Relaxed crystal structures

Ca2CdSb2 (Pnma), relaxed in PBE:
{"group": "Pnma", "cell": {"a": 7.402, "b": 4.636, "c": 17.631}, "sites": [["Ca", "4c", 0.0386, 0.25, 0.2254], ["Ca", "4c", 0.2097, 0.25, 0.4455], ["Cd", "4c", 0.1329, 0.25, 0.6508], ["Sb", "4c", 0.2458, 0.25, 0.0697], ["Sb", "4c", 0.2426, 0.25, 0.8163]]}

Cs3TeI (Pnma), relaxed in PBE:
{"group": "Pnma", "cell": {"a": 9.887, "b": 5.684, "c": 21.355}, "sites": [["I", "4c", 0.347, 0.25, 0.7958], ["Te", "4c", 0.2374, 0.25, 0.0481], ["Cs", "4c", 0.3596, 0.25, 0.2105], ["Cs", "4c", 0.1315, 0.25, 0.4486], ["Cs", "4c", -0.0112, 0.25, 0.9059]]}

Cs3NaTe (Pnma), relaxed in PBE:
{"group": "Pnma", "cell": {"a": 10.158, "b": 6.052, "c": 23.27}, "sites": [["Na", "4c", 0.3553, 0.25, 0.8032], ["Te", "4c", 0.2382, 0.25, 0.0387], ["Cs", "4c", 0.3219, 0.25, 0.1931], ["Cs", "4c", 0.1253, 0.25, 0.4586], ["Cs", "4c", -0.0225, 0.25, 0.9188]]}

Cs3TeI (Pnma), relaxed in PBE:
{"group": "Pnma", "cell": {"a": 14.809, "b": 5.64, "c": 14.221}, "sites": [["I", "4c", 0.3022, 0.25, 0.5031], ["Te", "4c", -0.0019, 0.25, 0.3021], ["Cs", "4c", 0.2377, 0.25, 0.2008], ["Cs", "4c", 0.0389, 0.25, 0.867], ["Cs", "4c", 0.4005, 0.25, 0.9461]]}

Cs3TeI (Pnma), relaxed in PBE:
{"group": "Pnma", "cell": {"a": 15.054, "b": 5.458, "c": 14.103}, "sites": [["Te", "4c", 0.304, 0.25, 0.506], ["I", "4c", -0.0077, 0.25, 0.3119], ["Cs", "4c", 0.2274, 0.25, 0.1966], ["Cs", "4c", 0.0501, 0.25, 0.8884], ["Cs", "4c", 0.369, 0.25, 0.949]]}

CsSnI3 (Pnma), relaxed in PBE:
{"group": "Pnma", "cell": {"a": 10.873, "b": 4.819, "c": 18.058}, "sites": [["Cs", "4c", 0.4252, 0.25, 0.8281], ["Sn", "4c", 0.1606, 0.25, 0.06], ["I", "4c", 0.289, 0.25, 0.2099], ["I", "4c", 0.1671, 0.25, 0.4994], ["I", "4c", 0.023, 0.25, 0.8898]]}

Cs3TeI (Pnma), relaxed in PBE:
{"group": "Pnma", "cell": {"a": 25.657, "b": 6.176, "c": 9.111}, "sites": [["Te", "4c", 0.0572, 0.25, 0.239], ["I", "4c", 0.3137, 0.25, 0.1685], ["Cs", "4c", 0.9279, 0.25, 1.0172], ["Cs", "4c", 0.9455, 0.25, 0.5238], ["Cs", "4c", 0.1921, 0.25, 0.4095]]}

Cs3TeI (Pnma), relaxed in PBE:
{"group": "Pnma", "cell": {"a": 9.437, "b": 6.059, "c": 22.115}, "sites": [["Te", "4c", 0.2396, 0.25, 0.0613], ["I", "4c", 0.3303, 0.25, 0.7827], ["Cs", "4c", 0.006, 0.25, 0.9149], ["Cs", "4c", 0.5224, 0.25, 0.9349], ["Cs", "4c", 0.3837, 0.25, 0.2196]]}
